Relaxed structures from a DFT study of As on Se's site in Ge4Se3S (P-1)

They can include metastable forms and reference structures, such as a clean host or a free molecule. Learned potentials proposed many of the starting structures, and made any amorphous part.

A periodic cell (AsGe32S8Se23, charge +1), relaxed in HSE06:
64
Lattice="-11.7588 0.0165 -0.0215 3.5389 -2.9523 -10.8487 -3.7098 -11.5476 0.0072" pbc="T T T"
Ge -11.927 -13.289 -9.858
Ge -3.475 -10.608 -9.458
Ge -6.919 -7.77 -9.535
Ge -1.064 -7.677 -9.52
Ge -9.331 -10.567 -9.406
Ge -4.532 -4.816 -9.418
Ge 1.372 -4.814 -9.447
Se -2.597 -13.81 -9.276
Ge -6.162 -13.458 -9.266
Se -0.141 -10.831 -9.318
Se -6.987 -5.27 -9.267
Se -6.021 -10.973 -9.169
Se -3.566 -8.074 -9.228
Se -9.431 -8.04 -9.239
Se -1.136 -5.138 -9.202
Se -8.794 -13.917 -8.982
As -7.165 -2.268 -7.524
S -2.996 -10.942 -7.102
S -4.04 -5.199 -7.072
S -9.875 -5.091 -7.121
S -8.9 -10.756 -6.981
Se -6.5 -7.99 -7.029
Se -0.623 -8.03 -7.022
Se -1.731 -2.239 -6.908
Ge -2.894 -13.337 -6.801
Ge -0.595 -10.59 -6.836
Ge -7.457 -4.75 -6.811
Ge -6.51 -10.487 -6.671
Ge -3.976 -7.598 -6.732
Ge -9.858 -7.514 -6.747
Ge -1.661 -4.813 -6.717
Ge -8.955 -12.991 -6.07
Ge -4.334 -9.76 -4.151
Ge -7.906 -6.9 -4.159
Ge -10.269 -9.616 -4.116
Ge -2.013 -6.947 -4.148
Ge -11.315 -3.952 -4.143
Ge -5.386 -3.973 -4.128
Ge -3.046 -1.18 -4.084
Ge -9.086 -1.125 -4.115
Se -10.249 -12.198 -3.855
Se -5.377 -6.499 -3.85
Se -4.251 -12.293 -3.802
S -1.973 -9.366 -3.797
S -7.885 -9.311 -3.784
Se -11.255 -6.493 -3.848
S -3.013 -3.58 -3.763
S -8.926 -3.526 -3.829
Se -4.921 -9.345 -1.673
Se -2.454 -6.474 -1.655
Se -8.351 -6.423 -1.665
Se -11.804 -3.598 -1.653
Se -5.942 -3.583 -1.668
Se -10.783 -9.35 -1.62
Se -9.4 -0.656 -1.638
Se -3.529 -0.676 -1.625
Ge -13.305 -9.664 -1.456
Ge -8.476 -3.897 -1.463
Ge -7.439 -9.678 -1.426
Ge -2.566 -3.948 -1.395
Ge -10.845 -6.813 -1.345
Ge -4.962 -6.812 -1.347
Ge -6.004 -1.086 -1.33
Ge -0.126 -1.089 -1.301

A periodic cell (AsGe32S8Se23, net moment 1 μB), relaxed in HSE06:
64
Lattice="-11.7588 0.0165 -0.0215 3.5389 -2.9523 -10.8487 -3.7098 -11.5476 0.0072" pbc="T T T"
Ge -5.919 -13.44 -9.499
Ge -3.457 -10.578 -9.47
Ge -9.305 -10.548 -9.456
Ge -1.085 -7.687 -9.524
Ge -6.976 -7.598 -9.517
Ge 1.353 -4.83 -9.462
Ge -11.765 -13.426 -9.41
Ge -4.581 -4.751 -9.44
Se -2.507 -13.832 -9.335
Se -0.077 -10.912 -9.313
Se -1.169 -5.155 -9.261
Se -8.417 -13.782 -9.165
Se -5.972 -10.91 -9.207
Se -3.582 -8.052 -9.228
Se -9.467 -8.012 -9.243
Se -7.078 -5.082 -9.161
S -2.942 -10.992 -7.112
S -8.899 -10.865 -7.077
S -4.069 -5.157 -7.086
S -10.018 -5.124 -7.098
Se -6.547 -7.973 -7.024
Se -0.662 -8.028 -7.026
Se -1.719 -2.246 -7.029
Ge -12.326 -10.59 -6.851
As -7.735 -2.13 -6.945
Ge -2.878 -13.396 -6.85
Ge -1.687 -4.787 -6.771
Ge -8.927 -13.258 -6.651
Ge -6.518 -10.505 -6.73
Ge -4.025 -7.554 -6.735
Ge -9.924 -7.531 -6.741
Ge -7.665 -4.668 -6.652
Ge -8.908 -1.228 -4.299
Ge -4.326 -9.756 -4.153
Ge -7.918 -6.91 -4.16
Ge -11.317 -3.965 -4.152
Ge -5.433 -3.944 -4.153
Ge -3.093 -1.155 -4.167
Ge -10.24 -9.715 -4.136
Ge -2.019 -6.964 -4.146
Se -10.142 -12.271 -3.865
Se -11.261 -6.506 -3.852
Se -5.395 -6.482 -3.872
Se -4.271 -12.292 -3.845
S -1.956 -9.362 -3.774
S -7.866 -9.329 -3.815
S -8.921 -3.613 -3.831
S -3.053 -3.558 -3.81
Se -4.889 -9.354 -1.693
Se -2.471 -6.454 -1.665
Se -11.829 -3.573 -1.663
Se -5.963 -3.588 -1.665
Se -9.409 -0.692 -1.717
Se -3.547 -0.676 -1.663
Se -10.763 -9.368 -1.642
Se -8.347 -6.455 -1.646
Ge -7.402 -9.689 -1.454
Ge -8.483 -3.917 -1.45
Ge -13.28 -9.739 -1.426
Ge -4.97 -6.833 -1.377
Ge -2.598 -3.92 -1.444
Ge -6.042 -1.058 -1.358
Ge -0.119 -1.053 -1.351
Ge -10.841 -6.837 -1.346

A periodic cell (AsGe32S8Se23, charge -1), relaxed in HSE06:
64
Lattice="-11.7588 0.0165 -0.0215 3.5389 -2.9523 -10.8487 -3.7098 -11.5476 0.0072" pbc="T T T"
Ge -5.883 -13.46 -9.485
Ge -1.078 -7.675 -9.503
Ge -6.966 -7.607 -9.516
Ge -11.718 -13.446 -9.415
Ge -3.428 -10.591 -9.44
Ge -9.306 -10.54 -9.439
Ge -4.572 -4.756 -9.446
Ge 1.34 -4.808 -9.442
Se -2.489 -13.823 -9.265
Se -8.379 -13.79 -9.17
Se -5.942 -10.929 -9.207
Se -0.065 -10.904 -9.249
Se -3.569 -8.063 -9.206
Se -9.457 -8.002 -9.231
Se -7.072 -5.097 -9.175
Se -1.184 -5.146 -9.231
S -2.935 -10.983 -7.087
S -8.881 -10.882 -7.073
S -4.076 -5.156 -7.082
S -10.006 -5.118 -7.087
Se -6.538 -7.993 -7.023
Se -0.654 -8.016 -7.011
Se -1.707 -2.242 -7.008
As -7.691 -2.141 -6.929
Ge -2.87 -13.392 -6.787
Ge -12.317 -10.577 -6.802
Ge -8.907 -13.301 -6.667
Ge -6.508 -10.526 -6.733
Ge -4.026 -7.553 -6.717
Ge -9.912 -7.511 -6.739
Ge -1.692 -4.777 -6.744
Ge -7.627 -4.652 -6.674
Ge -8.882 -1.247 -4.446
Ge -7.912 -6.915 -4.17
Ge -3.12 -1.137 -4.159
Ge -4.348 -9.751 -4.124
Ge -10.226 -9.731 -4.132
Ge -2.038 -6.956 -4.128
Ge -11.324 -3.961 -4.146
Ge -5.444 -3.942 -4.149
Se -5.396 -6.482 -3.852
Se -10.135 -12.27 -3.849
Se -4.313 -12.273 -3.805
S -7.849 -9.329 -3.8
S -1.984 -9.339 -3.753
Se -11.281 -6.503 -3.843
S -8.935 -3.618 -3.849
S -3.071 -3.548 -3.795
Se -4.894 -9.352 -1.654
Se -8.356 -6.437 -1.655
Se -11.843 -3.573 -1.664
Se -5.986 -3.573 -1.662
Se -9.428 -0.685 -1.742
Se -10.751 -9.372 -1.647
Se -2.485 -6.441 -1.643
Se -3.578 -0.664 -1.639
Ge -8.505 -3.897 -1.465
Ge -13.276 -9.751 -1.401
Ge -7.412 -9.685 -1.431
Ge -4.978 -6.832 -1.351
Ge -2.606 -3.909 -1.433
Ge -10.84 -6.845 -1.342
Ge -6.074 -1.045 -1.34
Ge -0.121 -1.047 -1.31

A periodic cell (AsGe32S8Se23, charge +1), relaxed in DD-RSH-CAM:
64
Lattice="-11.7588 0.0165 -0.0215 3.5389 -2.9523 -10.8487 -3.7098 -11.5476 0.0072" pbc="T T T"
Ge -11.922 -13.287 -9.87
Ge -3.468 -10.612 -9.458
Ge -6.915 -7.743 -9.539
Ge -1.062 -7.684 -9.529
Ge 1.373 -4.826 -9.452
Ge -9.325 -10.573 -9.416
Ge -4.52 -4.804 -9.408
Se -2.595 -13.817 -9.306
Ge -6.154 -13.46 -9.272
Se -0.139 -10.823 -9.338
Se -6.982 -5.236 -9.252
Se -6.012 -10.967 -9.171
Se -3.565 -8.073 -9.223
Se -9.427 -8.038 -9.242
Se -1.139 -5.141 -9.208
Se -8.758 -13.907 -8.972
As -7.235 -2.258 -7.5
S -2.991 -10.953 -7.09
S -4.036 -5.208 -7.059
S -9.89 -5.096 -7.114
S -8.906 -10.763 -6.983
Se -6.508 -7.991 -7.024
Se -0.628 -8.042 -7.016
Se -1.717 -2.242 -6.895
Ge -2.873 -13.348 -6.817
Ge -0.591 -10.609 -6.843
Ge -7.482 -4.737 -6.778
Ge -6.519 -10.49 -6.659
Ge -3.978 -7.606 -6.714
Ge -9.862 -7.516 -6.74
Ge -1.656 -4.815 -6.709
Ge -8.964 -13.017 -6.091
Ge -4.322 -9.764 -4.159
Ge -7.909 -6.899 -4.171
Ge -2.009 -6.945 -4.159
Ge -10.278 -9.609 -4.123
Ge -5.383 -3.975 -4.145
Ge -11.316 -3.949 -4.149
Ge -3.041 -1.184 -4.097
Ge -9.086 -1.111 -4.119
Se -10.244 -12.188 -3.852
Se -5.374 -6.501 -3.856
Se -4.24 -12.297 -3.802
S -1.961 -9.363 -3.801
S -7.891 -9.311 -3.793
Se -11.249 -6.49 -3.85
S -3.01 -3.584 -3.776
S -8.926 -3.516 -3.838
Se -4.928 -9.347 -1.673
Se -2.453 -6.477 -1.653
Se -8.35 -6.424 -1.664
Se -5.944 -3.585 -1.673
Se -10.785 -9.352 -1.612
Se -11.804 -3.597 -1.646
Se -9.402 -0.66 -1.624
Se -3.536 -0.676 -1.626
Ge -8.48 -3.891 -1.466
Ge -13.309 -9.666 -1.449
Ge -7.447 -9.677 -1.429
Ge -2.571 -3.946 -1.394
Ge -10.844 -6.807 -1.333
Ge -4.965 -6.813 -1.342
Ge -6.011 -1.084 -1.319
Ge -0.128 -1.086 -1.285

A periodic cell (AsGe32S8Se23, net moment 1 μB), relaxed in DD-RSH-CAM:
64
Lattice="-11.7588 0.0165 -0.0215 3.5389 -2.9523 -10.8487 -3.7098 -11.5476 0.0072" pbc="T T T"
Ge -5.916 -13.44 -9.498
Ge -9.308 -10.552 -9.457
Ge -3.454 -10.589 -9.47
Ge -1.085 -7.688 -9.526
Ge -6.978 -7.596 -9.525
Ge 1.348 -4.836 -9.465
Ge -11.749 -13.437 -9.425
Ge -4.584 -4.755 -9.446
Se -2.507 -13.838 -9.337
Se -0.08 -10.909 -9.32
Se -1.176 -5.152 -9.261
Se -8.415 -13.783 -9.162
Se -5.974 -10.907 -9.205
Se -3.582 -8.061 -9.223
Se -9.471 -8.013 -9.241
Se -7.086 -5.078 -9.162
S -2.94 -10.988 -7.105
S -8.906 -10.856 -7.07
S -10.023 -5.111 -7.091
S -4.07 -5.146 -7.081
Se -6.555 -7.979 -7.024
Se -0.668 -8.031 -7.022
Se -1.718 -2.249 -7.022
As -7.744 -2.124 -6.935
Ge -2.872 -13.395 -6.848
Ge -12.319 -10.6 -6.849
Ge -1.685 -4.791 -6.758
Ge -6.522 -10.51 -6.714
Ge -9.93 -7.52 -6.732
Ge -4.032 -7.546 -6.724
Ge -8.934 -13.255 -6.647
Ge -7.666 -4.665 -6.64
Ge -8.902 -1.237 -4.336
Ge -4.325 -9.754 -4.166
Ge -2.018 -6.973 -4.152
Ge -7.912 -6.912 -4.17
Ge -11.319 -3.963 -4.162
Ge -5.433 -3.936 -4.162
Ge -3.093 -1.157 -4.175
Ge -10.238 -9.712 -4.145
Se -10.137 -12.269 -3.864
Se -11.257 -6.509 -3.853
Se -5.387 -6.476 -3.875
Se -4.271 -12.289 -3.839
S -1.956 -9.371 -3.777
S -7.861 -9.335 -3.826
S -8.921 -3.624 -3.843
S -3.051 -3.563 -3.818
Se -4.887 -9.359 -1.694
Se -2.469 -6.444 -1.667
Se -11.824 -3.58 -1.659
Se -5.963 -3.591 -1.662
Se -9.407 -0.69 -1.713
Se -3.551 -0.668 -1.662
Se -10.754 -9.375 -1.639
Se -8.342 -6.448 -1.646
Ge -7.404 -9.678 -1.454
Ge -8.488 -3.905 -1.455
Ge -13.277 -9.737 -1.419
Ge -4.969 -6.835 -1.371
Ge -2.597 -3.908 -1.444
Ge -10.837 -6.842 -1.338
Ge -6.048 -1.056 -1.348
Ge -0.117 -1.055 -1.337

A periodic cell (AsGe32S8Se23, charge -1), relaxed in DD-RSH-CAM:
64
Lattice="-11.7588 0.0165 -0.0215 3.5389 -2.9523 -10.8487 -3.7098 -11.5476 0.0072" pbc="T T T"
Ge -5.882 -13.46 -9.495
Ge -1.08 -7.677 -9.513
Ge -6.968 -7.608 -9.528
Ge -4.569 -4.758 -9.451
Ge -11.721 -13.445 -9.433
Ge -3.425 -10.594 -9.444
Ge -9.304 -10.543 -9.443
Ge 1.342 -4.811 -9.446
Se -2.492 -13.823 -9.267
Se -0.067 -10.902 -9.253
Se -8.382 -13.789 -9.168
Se -5.943 -10.927 -9.208
Se -3.572 -8.063 -9.205
Se -9.461 -8.002 -9.23
Se -7.074 -5.096 -9.175
Se -1.186 -5.145 -9.232
S -2.935 -10.984 -7.083
S -8.88 -10.879 -7.068
S -4.076 -5.153 -7.078
S -10.009 -5.119 -7.082
Se -6.541 -7.991 -7.023
Se -0.658 -8.016 -7.01
Se -1.708 -2.238 -7.008
As -7.695 -2.138 -6.932
Ge -12.318 -10.58 -6.794
Ge 0.842 -1.844 -6.785
Ge -8.903 -13.296 -6.655
Ge -6.507 -10.525 -6.723
Ge -4.026 -7.551 -6.705
Ge -9.913 -7.512 -6.728
Ge -1.691 -4.777 -6.735
Ge -7.63 -4.657 -6.664
Ge -8.883 -1.248 -4.456
Ge -7.912 -6.916 -4.182
Ge -11.324 -3.96 -4.155
Ge -5.443 -3.942 -4.158
Ge -3.121 -1.138 -4.171
Ge -4.347 -9.752 -4.133
Ge -10.225 -9.731 -4.141
Ge -2.038 -6.958 -4.139
Se -5.392 -6.484 -3.852
S -8.935 -3.619 -3.852
Se -10.133 -12.272 -3.848
Se -4.31 -12.276 -3.804
S -7.848 -9.331 -3.805
S -1.984 -9.341 -3.757
Se -11.278 -6.506 -3.843
S -3.07 -3.549 -3.8
Se -4.893 -9.354 -1.654
Se -8.352 -6.436 -1.656
Se -11.841 -3.574 -1.662
Se -5.985 -3.575 -1.661
Se -9.426 -0.686 -1.74
Se -10.749 -9.373 -1.645
Se -2.482 -6.44 -1.644
Se -3.576 -0.663 -1.639
Ge -8.508 -3.893 -1.461
Ge -13.278 -9.748 -1.397
Ge -7.415 -9.682 -1.428
Ge -2.608 -3.905 -1.429
Ge -10.838 -6.844 -1.331
Ge -4.977 -6.831 -1.341
Ge -6.074 -1.044 -1.328
Ge -0.121 -1.046 -1.299
